Relaxed structures from a DFT study of a Si dangling bond (backed by two O and one Si) near the interface of SiO2 on Si(111)

They can include metastable forms and reference structures, such as a clean host or a free molecule. Learned potentials proposed many of the starting structures, and made any amorphous part.

A periodic cell (H11O170Si364, charge -1), relaxed in HSE06:
545
Lattice="11.5491 13.3358 0 -11.5491 13.3358 0 -0.2515 0.7446 30.4363" pbc="T T T"
Si -2.004 3.619 0.564
Si -2.005 16.954 0.558
Si -0.109 0.283 0.7
Si 0.027 6.903 0.739
Si 3.755 6.933 0.74
Si -5.949 10.337 0.694
Si -1.966 10.261 0.679
Si 1.848 10.279 0.737
Si 5.598 10.337 0.694
Si -3.944 13.544 0.656
Si 7.603 13.543 0.659
Si -0.107 13.617 0.701
Si 0.027 20.237 0.737
Si 3.756 20.267 0.739
Si -1.966 23.595 0.679
Si 1.847 23.615 0.735
Si 1.956 3.456 0.755
Si -7.772 13.731 0.797
Si 3.778 13.731 0.797
Si 1.957 16.791 0.753
Si -5.874 16.936 0.837
Si 5.675 16.936 0.837
Si -3.931 6.856 0.857
Si -3.931 20.191 0.857
Si -0.088 2.507 1.449
Si -3.961 9.171 1.357
Si 7.587 9.171 1.356
Si -9.701 12.524 1.447
Si 1.851 12.523 1.45
Si -3.899 15.802 1.405
Si -0.088 15.842 1.447
Si 7.65 15.802 1.407
Si 1.897 5.723 1.49
Si -1.937 5.804 1.488
Si -0.059 9.139 1.498
Si -7.798 9.153 1.523
Si 3.751 9.153 1.527
Si -5.877 12.526 1.512
Si -2.009 12.476 1.476
Si 5.671 12.525 1.514
Si 9.54 12.475 1.475
Si -1.937 19.138 1.486
Si 1.897 19.058 1.489
Si -0.06 22.474 1.497
Si -5.886 19.156 1.589
Si 5.663 19.155 1.588
Si -7.728 15.841 1.767
Si 3.821 15.841 1.766
Si -0.08 2.495 3.825
Si -1.965 5.803 3.843
Si -0.075 9.143 3.846
Si -3.935 9.161 3.757
Si 7.613 9.16 3.757
Si -9.707 12.502 3.817
Si -2.005 12.482 3.831
Si 1.846 12.5 3.82
Si 9.543 12.482 3.83
Si -3.904 15.809 3.792
Si -0.079 15.83 3.823
Si 7.645 15.809 3.794
Si -1.965 19.137 3.841
Si -0.076 22.478 3.845
Si 1.87 5.777 3.853
Si -7.778 9.153 3.867
Si 3.771 9.152 3.871
Si -5.862 12.499 3.863
Si 5.687 12.498 3.866
Si 1.87 19.112 3.852
Si -5.867 19.159 3.918
Si 5.683 19.159 3.917
Si -7.76 15.826 4.053
Si 3.789 15.825 4.053
Si -3.909 4.699 4.602
Si -2.016 8.042 4.597
Si 1.849 8.017 4.617
Si -5.838 8.062 4.634
Si 5.711 8.061 4.637
Si -7.792 11.386 4.632
Si -3.93 11.366 4.605
Si -0.074 11.376 4.611
Si 3.759 11.384 4.639
Si 7.619 11.365 4.606
Si -1.994 14.706 4.615
Si 9.555 14.706 4.616
Si -3.909 18.035 4.603
Si -2.017 21.377 4.595
Si 1.849 21.353 4.615
Si -0.076 24.711 4.61
Si -0.06 4.697 4.652
Si 3.777 4.723 4.733
Si -9.726 14.702 4.666
Si -5.806 14.704 4.678
Si 1.824 14.701 4.666
Si 5.743 14.703 4.678
Si -0.059 18.032 4.651
Si 3.777 18.059 4.731
Si -3.912 4.709 6.961
Si -0.066 4.705 6.999
Si -2.008 8.042 6.968
Si 1.85 8.029 6.97
Si -5.84 8.057 6.988
Si 5.709 8.056 6.992
Si -7.787 11.382 6.989
Si -3.923 11.364 6.966
Si -0.08 11.374 6.967
Si 3.765 11.379 6.998
Si 7.626 11.364 6.967
Si -9.72 14.699 7.02
Si -5.824 14.7 7.02
Si -1.998 14.706 6.976
Si 1.83 14.697 7.02
Si 5.725 14.699 7.02
Si 9.55 14.707 6.976
Si -3.912 18.044 6.962
Si -0.066 18.039 6.998
Si -2.009 21.376 6.967
Si 1.851 21.365 6.967
Si -0.082 24.71 6.967
Si 3.777 4.717 7.057
Si 3.778 18.052 7.055
Si 1.834 23.589 7.749
Si -0.095 0.248 7.79
Si -1.998 3.596 7.756
Si 1.847 3.592 7.795
Si -3.925 6.929 7.771
Si -0.075 6.935 7.762
Si 3.78 6.946 7.782
Si -5.854 10.278 7.764
Si -1.998 10.262 7.765
Si 1.835 10.251 7.753
Si 5.701 10.275 7.775
Si -7.773 13.602 7.787
Si -3.908 13.578 7.774
Si -0.094 13.583 7.79
Si 3.778 13.601 7.789
Si 7.642 13.578 7.775
Si -5.825 16.933 7.767
Si -1.998 16.931 7.755
Si 1.848 16.926 7.793
Si 5.725 16.933 7.766
Si -3.925 20.264 7.772
Si -0.075 20.27 7.758
Si 3.781 20.283 7.778
Si -1.999 23.597 7.765
Si -1.999 3.605 10.104
Si 1.848 3.598 10.139
Si -3.926 6.936 10.135
Si -0.064 6.937 10.121
Si 3.777 6.935 10.127
Si 1.825 10.242 10.106
Si -5.854 10.277 10.116
Si -1.996 10.266 10.129
Si 5.7 10.272 10.131
Si -3.918 13.578 10.124
Si -0.099 13.581 10.146
Si 7.63 13.579 10.125
Si 11.449 13.585 10.145
Si -5.821 16.933 10.11
Si -1.999 16.937 10.102
Si 1.851 16.93 10.137
Si 5.731 16.933 10.107
Si -3.928 20.269 10.138
Si -0.064 20.272 10.117
Si 3.781 20.271 10.122
Si -1.998 23.602 10.131
Si 1.826 23.583 10.102
Si -7.775 13.604 10.151
Si 3.775 13.601 10.154
Si -0.091 2.486 10.889
Si -1.986 5.831 10.89
Si 1.861 5.82 10.922
Si -7.786 9.162 10.873
Si -3.927 9.172 10.898
Si 3.764 9.16 10.881
Si -9.713 12.463 10.884
Si -5.845 12.487 10.931
Si 1.838 12.459 10.886
Si 5.707 12.486 10.937
Si -3.904 15.802 10.886
Si -0.089 15.818 10.886
Si 7.647 15.802 10.887
Si -7.751 15.853 10.893
Si 3.803 15.851 10.891
Si -5.858 19.144 10.914
Si 5.694 19.144 10.909
Si -1.986 19.164 10.884
Si 1.863 19.155 10.91
Si -3.919 22.5 10.917
Si -0.09 22.479 10.942
Si -0.091 9.143 10.951
Si -2.021 12.476 10.962
Si 9.528 12.478 10.961
Si -0.086 2.495 13.229
Si -1.962 5.839 13.235
Si 3.75 9.152 13.218
Si -9.722 12.449 13.229
Si 1.828 12.441 13.229
Si -3.89 15.797 13.232
Si -0.084 15.82 13.226
Si 7.662 15.8 13.234
Si -7.737 15.882 13.238
Si 3.818 15.878 13.236
Si -1.97 19.168 13.229
Si 3.757 22.493 13.21
Si 1.87 5.818 13.283
Si -0.105 9.124 13.328
Si -3.915 9.172 13.25
Si -5.847 12.489 13.295
Si -2.045 12.483 13.333
Si 5.7 12.488 13.302
Si 9.501 12.488 13.332
Si -5.869 19.133 13.272
Si 5.69 19.133 13.267
Si 1.876 19.152 13.27
Si -3.92 22.502 13.277
Si -0.104 22.469 13.318
Si -9.669 14.712 13.841
Si 1.887 14.706 13.832
Si -3.88 4.7 13.929
Si 5.686 8.046 13.949
Si -5.856 8.051 13.928
Si -3.889 18.033 13.927
Si -0.056 4.706 14.043
Si -7.785 11.361 14.019
Si 3.766 11.356 14.025
Si -5.836 14.741 14.02
Si 5.72 14.741 14.026
Si -0.055 18.039 14.015
Si 1.863 21.373 14.043
Si -2.056 8.022 14.125
Si 1.862 8.033 14.072
Si -0.119 11.366 14.069
Si -1.978 14.721 14.109
Si 9.574 14.724 14.11
Si -2.041 21.35 14.125
Si -0.12 24.708 14.064
Si -3.964 11.353 14.172
Si 7.588 11.356 14.179
Si -7.784 18.066 14.191
Si 3.772 18.065 14.178
Si -9.63 14.711 16.124
Si 1.928 14.682 16.114
Si -5.862 8.046 16.241
Si -3.864 17.997 16.239
Si 7.7 18.003 16.24
Si 5.662 8.036 16.265
Si -0.024 4.761 16.385
Si 1.834 8.018 16.416
Si 3.726 11.338 16.371
Si -7.817 11.352 16.365
Si -0.176 11.358 16.426
Si -5.837 14.754 16.364
Si 5.717 14.753 16.371
Si -0.022 18.047 16.361
Si 1.874 21.374 16.396
Si -0.179 24.704 16.421
Si -2.065 7.946 16.499
Si -1.947 14.743 16.499
Si 9.606 14.756 16.499
Si -2.083 21.285 16.519
Si -4.005 11.332 16.589
Si 7.54 11.335 16.596
Si -7.791 18.081 16.637
Si 3.774 18.072 16.622
Si -7.761 13.596 17.015
Si 3.799 13.582 17.017
Si -4.094 6.81 17.128
Si 1.759 10.257 17.102
Si -11.48 13.631 17.055
Si 0.07 13.62 17.05
Si 1.818 16.788 17.14
Si -5.76 16.988 17.148
Si -4.113 20.131 17.141
Si 1.763 23.613 17.086
Si 1.796 3.482 17.167
Si -1.921 3.691 17.235
Si -0.069 6.945 17.245
Si -3.941 13.64 17.159
Si 7.62 13.646 17.163
Si -1.937 17.016 17.223
Si 5.812 16.991 17.151
Si -0.046 20.264 17.155
Si 3.816 7.058 17.322
Si -5.993 10.157 17.255
Si -2.068 10.159 17.288
Si 5.556 10.156 17.266
Si 3.853 20.392 17.287
Si -2.066 23.505 17.295
H -7.808 13.625 18.494
H 3.737 13.624 18.495
O -11.01 13.783 18.638
O 0.549 13.8 18.628
O 1.534 2.97 18.728
O -4.653 6.496 18.674
O 1.659 10.301 18.729
O 1.528 16.334 18.718
O -4.626 19.805 18.698
O 1.65 23.637 18.719
O -4.112 13.85 18.786
O 7.453 13.853 18.79
O -5.407 17.221 18.753
O 6.16 17.236 18.754
O -1.83 3.888 18.871
O 4.167 7.463 18.906
O -6.295 9.848 18.87
O 5.272 9.864 18.884
O -2.023 9.976 18.935
O -1.819 17.248 18.861
O 4.138 20.784 18.89
O -2.013 23.296 18.943
Si -10.349 14.954 19.544
Si 1.203 14.97 19.533
Si 0.176 20.152 19.484
Si 0.446 6.639 19.602
Si -4.983 18.516 19.639
Si 6.59 18.54 19.63
Si -6.996 8.725 19.835
Si 4.555 8.745 19.85
H 1.22 19.168 19.854
O -1.279 19.602 20.036
O -1.162 6.216 20.074
O 0.646 8.258 20.121
Si 1.624 9.533 20.149
O -3.574 11.68 20.122
O 7.982 11.676 20.113
O 0.622 21.609 20.097
Si 1.63 22.887 20.138
Si -1.98 4.834 20.2
Si -3.513 13.285 20.157
Si 8.039 13.283 20.164
Si -2.023 18.158 20.197
O -2.001 13.794 20.341
O -9.007 14.408 20.264
O 2.548 14.439 20.254
O -3.583 4.977 20.426
Si -2.64 10.383 20.366
O 9.549 13.782 20.372
Si -2.64 23.718 20.37
O 3.174 9.227 20.521
O -3.613 18.249 20.451
O 3.159 22.526 20.507
O 0.142 1.886 20.727
O 0.139 15.237 20.713
O -6.225 18.716 20.67
O 5.338 18.724 20.661
O -3.553 9.243 21.047
O -6.004 8.489 21.119
O 5.553 8.497 21.129
O -3.543 22.576 21.057
O 1.137 10.644 21.22
O 1.136 23.961 21.227
O -1.483 10.718 21.419
O -4.34 13.837 21.394
O 7.195 13.818 21.396
Si -0.896 14.221 21.427
Si 10.66 14.212 21.45
O -1.475 24.045 21.417
O -1.484 4.084 21.53
O -6.783 14.718 21.544
O 4.764 14.727 21.55
O -1.416 17.486 21.514
Si -8.38 14.789 21.692
Si 3.167 14.801 21.69
O -0.142 12.893 21.932
O -0.126 26.215 21.937
Si -4.823 9.147 22.039
Si 6.729 9.153 22.047
Si -0.101 11.278 22.004
Si -0.101 24.607 22.014
O -8.83 16.281 22.131
O 2.714 16.295 22.13
Si -6.354 18.846 22.276
Si 5.206 18.84 22.267
Si -5.515 14.213 22.388
Si 6.029 14.211 22.392
O 1.408 6.828 22.597
O -5.24 10.601 22.617
O 6.326 10.613 22.618
O -1.512 15.108 22.643
O 1.408 20.154 22.59
O -4.898 6.073 22.682
O 10.06 15.074 22.688
O -4.904 19.417 22.682
O 3.958 6.443 22.775
O -8.894 13.766 22.848
O 2.644 13.777 22.837
O 3.957 19.767 22.76
Si -1.121 3.319 22.876
H 0.607 7.223 22.939
Si -1.114 16.674 22.86
H 0.622 20.555 22.959
O -6.424 17.436 23.064
O 5.127 17.43 23.056
O 0.423 3.458 23.231
O 0.424 16.783 23.245
O -5.951 12.963 23.28
O 5.585 12.967 23.288
O -4.422 8.385 23.432
O -4.961 15.332 23.395
O 6.593 15.329 23.395
O -4.422 21.728 23.442
Si 1.984 3.389 23.509
O 0.014 10.833 23.542
Si 1.987 16.724 23.517
O 0.016 24.154 23.547
Si 2.562 6.338 23.613
Si 2.569 19.671 23.61
Si -5.503 11.555 23.884
Si 6.046 11.56 23.887
Si -4.504 6.878 24.005
Si -4.512 20.22 24.008
O -1.854 3.972 24.148
O 2.46 4.801 24.064
Si -5.564 16.609 24.144
Si 5.99 16.608 24.141
O -1.866 17.332 24.114
O 2.458 18.138 24.071
Si -9.28 14.039 24.402
Si 2.268 14.038 24.397
O -3.111 6.307 24.631
O -9.221 15.629 24.647
O 2.339 15.626 24.649
O -3.118 19.649 24.632
O -10.792 13.583 24.675
O 0.754 13.591 24.673
O 4.824 11.049 24.803
O -6.728 11.056 24.803
O -4.331 17.388 24.809
O 7.219 17.39 24.805
O -4.216 11.743 24.864
O 7.332 11.752 24.868
H -1.689 13.098 24.893
H 9.859 13.095 24.892
O 2.379 7.131 25.026
Si 0.722 10.573 24.953
O 2.302 10.873 24.951
O 2.379 20.474 25.015
Si 0.723 23.909 24.962
O 2.302 24.213 24.957
Si -2.902 4.742 25.066
Si -2.906 18.082 25.06
O -5.735 19.965 25.061
O 5.82 19.963 25.057
O 0.589 9.013 25.297
O 3.308 13.244 25.343
O 0.591 22.348 25.301
O -8.241 13.25 25.355
O -6.537 16.199 25.366
O 5.015 16.203 25.363
Si -8.001 11.667 25.584
Si 3.548 11.661 25.578
Si -0.431 13.053 25.634
Si -0.433 26.391 25.635
O 0.011 11.537 26.038
O 0.006 24.873 26.042
Si 1.474 7.928 26.096
Si 1.477 21.262 26.096
Si -4.013 11.972 26.456
Si 7.536 11.975 26.46
O -2.465 4.639 26.622
O -2.451 17.97 26.609
Si -5.809 19.608 26.642
Si 5.744 19.609 26.638
O -4.037 13.536 26.848
O -2.613 11.298 26.911
O 8.936 11.296 26.911
O 7.518 13.539 26.852
Si -6.462 16.594 26.929
Si 5.09 16.596 26.927
O 0.345 7.131 26.968
O -0.566 13.952 26.958
O 10.979 13.957 26.956
O -5.755 18.048 27.037
O 5.798 18.049 27.035
O 0.348 20.463 26.966
O -4.502 7.027 27.175
O 2.469 8.582 27.196
O -7.785 11.451 27.176
O 3.764 11.454 27.172
O -4.502 20.357 27.177
O 2.473 21.915 27.195
O 4.373 6.807 27.279
O -5.186 11.251 27.269
O 6.363 11.257 27.273
O 4.375 20.143 27.271
O -7.911 16.658 27.611
O 3.641 16.659 27.61
O -5.629 15.468 27.717
O 5.922 15.469 27.714
O -0.614 3.145 27.802
O -0.917 9.373 27.8
O -3.061 15.739 27.81
O 8.489 15.739 27.825
O -0.612 16.475 27.801
O -0.917 22.705 27.797
Si -2.126 3.702 27.898
O -9.977 15.115 27.939
O 1.576 15.114 27.937
Si -2.124 17.034 27.89
Si -0.024 1.656 28.048
Si 3.761 8.084 28.028
O -6.665 9.233 28.038
O 4.883 9.236 28.033
Si -6.535 10.837 28.006
Si 5.011 10.84 28.005
Si -4.249 14.686 27.961
Si 7.3 14.687 27.966
Si -0.02 14.988 28.049
Si 3.765 21.416 28.028
O -2.073 7.051 28.103
Si -0.637 7.788 28.082
Si -2.236 10.271 28.097
O -2.072 20.383 28.1
Si -0.636 21.12 28.079
Si -2.236 23.604 28.096
Si -3.569 7.626 28.307
O -3.473 9.235 28.261
Si -3.568 20.959 28.306
O -3.473 22.568 28.257
Si -8.856 15.975 28.713
Si 2.697 15.975 28.712
O -2.317 4.422 29.341
O -2.319 17.753 29.334
O -0.455 1.082 29.494
O 0.012 7.62 29.543
O 3.387 7.686 29.535
O -2.073 11.096 29.472
O -6.48 11.354 29.525
O 5.062 11.354 29.526
O -4.243 14.079 29.455
O 7.298 14.077 29.458
O -0.449 14.415 29.495
O 0.012 20.953 29.541
O 3.389 21.013 29.533
O -2.073 24.427 29.471
O 1.992 3.817 29.599
O -8.036 14.917 29.636
O 3.516 14.917 29.636
O 1.994 17.152 29.597
O -4.257 7.224 29.693
H 1.612 10.985 29.682
O -4.254 20.558 29.693
H 1.609 24.321 29.68
H -6.287 17.696 29.793
H 5.264 17.696 29.794
